Relaxed structures from a DFT study of Ru(Me-amd)(CO)2 adsorbed on Ru(10-11)

They can include metastable forms and reference structures, such as a clean host or a free molecule. Learned potentials proposed many of the starting structures, and made any amorphous part.

A slab (C6H9N2O2Ru97), relaxed in rev-vdW-DF2 with the first 48 atoms held:
116
Lattice="12.7002 0 0 -2.2867 12.4927 0 0 0 25" pbc="T T F"
Ru -0.196 1.928 6
Ru 6.154 1.928 6
Ru 1.54 4.01 6
Ru 7.89 4.01 6
Ru 3.275 6.092 6
Ru 9.625 6.092 6
Ru -1.339 8.174 6
Ru 5.011 8.174 6
Ru 0.396 10.256 6
Ru 6.746 10.256 6
Ru 2.132 12.338 6
Ru 8.482 12.338 6
Ru 2.401 1.528 6.343
Ru 8.751 1.528 6.343
Ru 4.136 3.61 6.343
Ru 10.486 3.61 6.343
Ru -0.478 5.692 6.343
Ru 5.872 5.692 6.343
Ru 1.257 7.774 6.343
Ru 7.607 7.774 6.343
Ru 2.993 9.856 6.343
Ru 9.343 9.856 6.343
Ru -1.622 11.938 6.343
Ru 4.728 11.938 6.343
Ru 4.419 1.61 8.058
Ru 10.769 1.61 8.058
Ru -0.196 3.692 8.058
Ru 6.154 3.692 8.058
Ru 1.54 5.774 8.058
Ru 7.89 5.774 8.058
Ru 3.275 7.856 8.058
Ru 9.625 7.856 8.058
Ru -1.339 9.939 8.058
Ru 5.011 9.939 8.058
Ru 0.396 12.021 8.058
Ru 6.746 12.021 8.058
Ru 0.665 1.21 8.401
Ru 7.015 1.21 8.401
Ru 2.401 3.292 8.401
Ru 8.751 3.292 8.401
Ru 4.136 5.374 8.401
Ru 10.486 5.374 8.401
Ru -0.478 7.456 8.401
Ru 5.872 7.456 8.401
Ru 1.257 9.539 8.401
Ru 7.607 9.539 8.401
Ru 2.993 11.621 8.401
Ru 9.343 11.621 8.401
Ru 2.676 1.306 10.146
Ru 4.401 3.394 10.126
Ru -0.204 5.473 10.147
Ru 6.132 5.471 10.126
Ru 1.535 7.542 10.147
Ru 7.875 7.543 10.146
Ru 3.258 9.626 10.147
Ru 9.036 1.29 10.176
Ru 10.758 3.383 10.152
Ru 9.624 9.626 10.15
Ru -1.345 11.703 10.15
Ru 5.001 11.712 10.151
Ru 5.294 0.909 10.502
Ru 11.62 0.909 10.464
Ru 7.055 2.942 10.512
Ru 0.647 2.978 10.474
Ru 8.736 5.04 10.502
Ru 2.396 5.056 10.473
Ru 4.136 7.144 10.473
Ru 10.47 7.146 10.486
Ru -0.482 9.224 10.477
Ru 5.865 9.238 10.473
Ru 1.247 11.318 10.486
Ru 7.59 11.309 10.464
Ru 0.96 0.946 12.136
Ru 2.662 3.045 12.143
Ru 4.406 5.15 12.13
Ru 10.799 5.151 12.137
Ru -0.171 7.211 12.142
Ru 6.162 7.244 12.143
Ru 1.554 9.28 12.142
Ru 7.92 9.295 12.136
Ru 3.269 11.353 12.136
Ru 9.649 11.366 12.135
Ru 7.317 0.912 12.25
Ru 9.098 3.048 12.251
Ru 3.508 0.572 12.418
Ru 11.703 2.688 12.41
Ru 0.662 4.754 12.418
Ru 2.396 6.825 12.429
Ru 8.747 6.857 12.418
Ru 4.12 8.903 12.418
Ru 10.483 8.912 12.431
Ru 5.855 10.907 12.41
Ru -0.488 10.986 12.431
Ru 9.946 0.531 12.492
Ru 5.204 2.642 12.498
Ru 7.017 4.817 12.497
Ru 7.158 2.861 14.218
N 7.763 0.869 14.298
N 9.224 2.616 14.3
C 9.209 1.145 14.394
C 5.152 2.596 14.529
C 7.06 4.877 14.533
H 9.97 4.437 15.016
H 3.812 12.312 15.016
H 11.155 3.101 15.074
H 5.334 11.377 15.075
C 10.088 3.365 15.216
C 4.889 12.382 15.216
C 9.975 0.501 15.529
H 11.04 0.762 15.466
O 4.486 2.432 15.495
O 7.104 5.57 15.493
H 7.62 11.9 15.462
H 7.332 0.198 16.264
H 9.814 3.159 16.265
H 9.597 0.815 16.52

A slab (C6H9N2O2Ru97), relaxed in rev-vdW-DF2 with the first 48 atoms held:
116
Lattice="12.7002 0 0 -2.2867 12.4927 0 0 0 25" pbc="T T F"
Ru -0.196 1.928 6
Ru 6.154 1.928 6
Ru 1.54 4.01 6
Ru 7.89 4.01 6
Ru 3.275 6.092 6
Ru 9.625 6.092 6
Ru -1.339 8.174 6
Ru 5.011 8.174 6
Ru 0.396 10.256 6
Ru 6.746 10.256 6
Ru 2.132 12.338 6
Ru 8.482 12.338 6
Ru 2.401 1.528 6.343
Ru 8.751 1.528 6.343
Ru 4.136 3.61 6.343
Ru 10.486 3.61 6.343
Ru -0.478 5.692 6.343
Ru 5.872 5.692 6.343
Ru 1.257 7.774 6.343
Ru 7.607 7.774 6.343
Ru 2.993 9.856 6.343
Ru 9.343 9.856 6.343
Ru -1.622 11.938 6.343
Ru 4.728 11.938 6.343
Ru 4.419 1.61 8.058
Ru 10.769 1.61 8.058
Ru -0.196 3.692 8.058
Ru 6.154 3.692 8.058
Ru 1.54 5.774 8.058
Ru 7.89 5.774 8.058
Ru 3.275 7.856 8.058
Ru 9.625 7.856 8.058
Ru -1.339 9.939 8.058
Ru 5.011 9.939 8.058
Ru 0.396 12.021 8.058
Ru 6.746 12.021 8.058
Ru 0.665 1.21 8.401
Ru 7.015 1.21 8.401
Ru 2.401 3.292 8.401
Ru 8.751 3.292 8.401
Ru 4.136 5.374 8.401
Ru 10.486 5.374 8.401
Ru -0.478 7.456 8.401
Ru 5.872 7.456 8.401
Ru 1.257 9.539 8.401
Ru 7.607 9.539 8.401
Ru 2.993 11.621 8.401
Ru 9.343 11.621 8.401
Ru 2.67 1.3 10.146
Ru 10.76 3.377 10.149
Ru -0.204 5.451 10.128
Ru 6.146 5.461 10.149
Ru 1.527 7.535 10.148
Ru 7.882 7.55 10.15
Ru 9.609 9.632 10.15
Ru 9.026 1.301 10.15
Ru 4.415 3.381 10.152
Ru 3.288 9.633 10.16
Ru -1.346 11.709 10.153
Ru 5.008 11.714 10.15
Ru 5.27 0.9 10.481
Ru 11.629 0.896 10.477
Ru 0.663 2.988 10.475
Ru 7.011 2.982 10.479
Ru 2.394 5.073 10.477
Ru 8.746 5.066 10.483
Ru 4.119 7.156 10.486
Ru 10.488 7.158 10.5
Ru -0.51 9.234 10.504
Ru 5.851 9.225 10.495
Ru 1.247 11.303 10.487
Ru 7.606 11.298 10.481
Ru 0.965 0.986 12.133
Ru 7.321 0.971 12.144
Ru 2.702 3.048 12.144
Ru 9.057 3.039 12.147
Ru 4.449 5.112 12.14
Ru 10.787 5.122 12.137
Ru 6.176 7.2 12.148
Ru 1.594 9.291 12.148
Ru 7.9 9.274 12.143
Ru 3.312 11.393 12.134
Ru 9.623 11.389 12.137
Ru -0.192 7.18 12.175
Ru 3.547 0.601 12.413
Ru 9.892 0.577 12.427
Ru 5.278 2.664 12.429
Ru 11.622 2.66 12.426
Ru 0.647 4.722 12.414
Ru 7.007 4.743 12.423
Ru 2.405 6.752 12.426
Ru 8.721 6.808 12.421
Ru 5.885 11.013 12.422
Ru 4.197 8.908 12.501
Ru 10.486 8.902 12.533
Ru -0.473 11.005 12.506
C 2.022 8.978 14.081
Ru 0.048 8.779 14.282
O 3.147 8.902 14.575
N 10.603 9.109 14.622
N -0.636 10.922 14.605
H 1.085 12.094 14.818
H 9.718 7.231 14.886
C 0.356 7.262 15.315
C -1.535 10.174 15.3
H 1.88 0.376 15.421
C 9.774 8.19 15.422
C 0.143 11.916 15.363
H 8.753 8.589 15.527
O 0.557 6.314 15.959
H 10.214 8.005 16.414
H 0.397 11.555 16.371
C 10.715 10.54 16.686
H 9.64 10.343 16.784
H -1.816 11.605 16.877
H -1.463 9.962 17.462

A slab (C6H9N2O2Ru97), relaxed in rev-vdW-DF2 with the first 48 atoms held:
116
Lattice="12.7002 0 0 -2.2867 12.4927 0 0 0 25" pbc="T T F"
Ru -0.196 1.928 6
Ru 6.154 1.928 6
Ru 1.54 4.01 6
Ru 7.89 4.01 6
Ru 3.275 6.092 6
Ru 9.625 6.092 6
Ru -1.339 8.174 6
Ru 5.011 8.174 6
Ru 0.396 10.256 6
Ru 6.746 10.256 6
Ru 2.132 12.338 6
Ru 8.482 12.338 6
Ru 2.401 1.528 6.343
Ru 8.751 1.528 6.343
Ru 4.136 3.61 6.343
Ru 10.486 3.61 6.343
Ru -0.478 5.692 6.343
Ru 5.872 5.692 6.343
Ru 1.257 7.774 6.343
Ru 7.607 7.774 6.343
Ru 2.993 9.856 6.343
Ru 9.343 9.856 6.343
Ru -1.622 11.938 6.343
Ru 4.728 11.938 6.343
Ru 4.419 1.61 8.058
Ru 10.769 1.61 8.058
Ru -0.196 3.692 8.058
Ru 6.154 3.692 8.058
Ru 1.54 5.774 8.058
Ru 7.89 5.774 8.058
Ru 3.275 7.856 8.058
Ru 9.625 7.856 8.058
Ru -1.339 9.939 8.058
Ru 5.011 9.939 8.058
Ru 0.396 12.021 8.058
Ru 6.746 12.021 8.058
Ru 0.665 1.21 8.401
Ru 7.015 1.21 8.401
Ru 2.401 3.292 8.401
Ru 8.751 3.292 8.401
Ru 4.136 5.374 8.401
Ru 10.486 5.374 8.401
Ru -0.478 7.456 8.401
Ru 5.872 7.456 8.401
Ru 1.257 9.539 8.401
Ru 7.607 9.539 8.401
Ru 2.993 11.621 8.401
Ru 9.343 11.621 8.401
Ru 10.763 3.373 10.128
Ru 6.153 5.46 10.149
Ru 7.881 7.542 10.149
Ru 3.278 9.624 10.129
Ru 9.631 9.624 10.144
Ru -1.354 11.719 10.139
Ru 5.004 11.713 10.149
Ru 2.672 1.292 10.154
Ru 9.028 1.296 10.152
Ru 4.418 3.377 10.152
Ru -0.211 5.453 10.157
Ru 1.536 7.557 10.158
Ru 5.272 0.898 10.486
Ru 11.632 0.895 10.486
Ru 0.653 2.993 10.474
Ru 7.013 2.979 10.479
Ru 2.39 5.072 10.471
Ru 8.763 5.071 10.494
Ru 4.115 7.144 10.472
Ru 10.486 7.144 10.501
Ru -0.484 9.211 10.505
Ru 5.859 9.223 10.466
Ru 1.257 11.293 10.478
Ru 7.604 11.31 10.47
Ru 0.957 0.984 12.148
Ru 7.325 0.955 12.146
Ru 2.717 3.036 12.135
Ru 9.043 3.033 12.145
Ru 4.452 5.114 12.138
Ru 6.168 7.2 12.138
Ru 7.865 9.318 12.115
Ru 9.647 11.347 12.13
Ru 3.296 11.371 12.136
Ru -0.158 7.164 12.178
Ru 1.548 9.321 12.214
Ru 10.78 5.173 12.25
Ru 3.544 0.6 12.424
Ru 9.896 0.578 12.425
Ru 5.276 2.66 12.428
Ru 11.613 2.666 12.404
Ru 0.7 4.664 12.429
Ru 7.004 4.736 12.426
Ru 2.469 6.816 12.425
Ru 4.133 8.913 12.414
Ru 5.859 10.995 12.425
Ru 8.679 6.79 12.492
Ru 10.464 8.873 12.513
Ru -0.449 11.035 12.536
N 9.953 7.45 13.978
C 10.914 6.365 14.163
N -0.424 6.909 14.247
Ru -0.065 8.998 14.194
C -0.702 10.921 14.53
H 0.501 4.984 14.585
H 1.552 6.441 14.828
C 0.531 6.051 14.952
H 8.781 8.9 14.965
H 11.11 4.471 15.237
H 9.471 5.123 15.176
C 9.408 8.037 15.223
C 10.528 5.399 15.282
C 1.339 9.145 15.428
O -1.091 11.478 15.5
H 8.798 7.308 15.778
H 10.239 8.382 15.868
H 0.306 6.002 16.031
O 2.231 9.271 16.162
H 10.681 5.857 16.277

A slab (C6H9N2O2Ru97), relaxed in rev-vdW-DF2 with the first 48 atoms held:
116
Lattice="12.7002 0 0 -2.2867 12.4927 0 0 0 25" pbc="T T F"
Ru -0.196 1.928 6
Ru 6.154 1.928 6
Ru 1.54 4.01 6
Ru 7.89 4.01 6
Ru 3.275 6.092 6
Ru 9.625 6.092 6
Ru -1.339 8.174 6
Ru 5.011 8.174 6
Ru 0.396 10.256 6
Ru 6.746 10.256 6
Ru 2.132 12.338 6
Ru 8.482 12.338 6
Ru 2.401 1.528 6.343
Ru 8.751 1.528 6.343
Ru 4.136 3.61 6.343
Ru 10.486 3.61 6.343
Ru -0.478 5.692 6.343
Ru 5.872 5.692 6.343
Ru 1.257 7.774 6.343
Ru 7.607 7.774 6.343
Ru 2.993 9.856 6.343
Ru 9.343 9.856 6.343
Ru -1.622 11.938 6.343
Ru 4.728 11.938 6.343
Ru 4.419 1.61 8.058
Ru 10.769 1.61 8.058
Ru -0.196 3.692 8.058
Ru 6.154 3.692 8.058
Ru 1.54 5.774 8.058
Ru 7.89 5.774 8.058
Ru 3.275 7.856 8.058
Ru 9.625 7.856 8.058
Ru -1.339 9.939 8.058
Ru 5.011 9.939 8.058
Ru 0.396 12.021 8.058
Ru 6.746 12.021 8.058
Ru 0.665 1.21 8.401
Ru 7.015 1.21 8.401
Ru 2.401 3.292 8.401
Ru 8.751 3.292 8.401
Ru 4.136 5.374 8.401
Ru 10.486 5.374 8.401
Ru -0.478 7.456 8.401
Ru 5.872 7.456 8.401
Ru 1.257 9.539 8.401
Ru 7.607 9.539 8.401
Ru 2.993 11.621 8.401
Ru 9.343 11.621 8.401
Ru 9.017 1.3 10.148
Ru 4.41 3.39 10.148
Ru 10.759 3.39 10.147
Ru -0.202 5.467 10.137
Ru 6.15 5.46 10.147
Ru 1.54 7.547 10.149
Ru 7.873 7.545 10.148
Ru 3.268 9.62 10.149
Ru 5 11.707 10.137
Ru 2.676 1.297 10.156
Ru 9.62 9.627 10.156
Ru -1.348 11.71 10.151
Ru 5.256 0.895 10.476
Ru 11.619 0.901 10.496
Ru 0.661 2.973 10.484
Ru 7.038 2.971 10.496
Ru 8.758 5.035 10.496
Ru 2.398 5.058 10.486
Ru 4.131 7.143 10.475
Ru 10.48 7.161 10.476
Ru -0.495 9.244 10.477
Ru 5.871 9.223 10.486
Ru 1.231 11.315 10.477
Ru 7.608 11.307 10.485
Ru 7.247 0.936 12.132
Ru 2.717 3.049 12.143
Ru 4.434 5.135 12.144
Ru 10.799 5.196 12.131
Ru -0.169 7.216 12.134
Ru 6.161 7.207 12.144
Ru 1.564 9.283 12.139
Ru 7.903 9.272 12.143
Ru 3.285 11.36 12.134
Ru 1.004 0.972 12.258
Ru 9.066 3.032 12.251
Ru 9.637 11.33 12.258
Ru 3.599 0.588 12.435
Ru 5.28 2.682 12.419
Ru 0.673 4.787 12.402
Ru 6.998 4.753 12.418
Ru 2.399 6.836 12.429
Ru 8.726 6.817 12.419
Ru 10.483 8.847 12.435
Ru 4.121 8.902 12.429
Ru -0.432 10.946 12.436
Ru 5.826 10.969 12.402
Ru 9.805 0.506 12.461
Ru 11.683 2.757 12.458
Ru 11.733 0.807 14.169
C 1.08 1.039 14.261
C 9.579 11.244 14.262
N 9.648 1.074 14.417
C 9.654 2.549 14.353
N 11.105 2.812 14.415
H 7.718 0.627 15.195
O 1.734 1.18 15.246
H 7.724 3.016 15.192
H 8.863 4.372 15.188
H 11.215 4.79 15.194
O 9.554 10.574 15.246
C 8.777 3.287 15.34
H 0.019 3.827 15.273
H 6.639 11.805 15.28
C 8.782 0.397 15.381
C 11.626 3.782 15.378
H 9.041 0.693 16.412
H 9.053 3.058 16.387
H 11.383 3.475 16.409
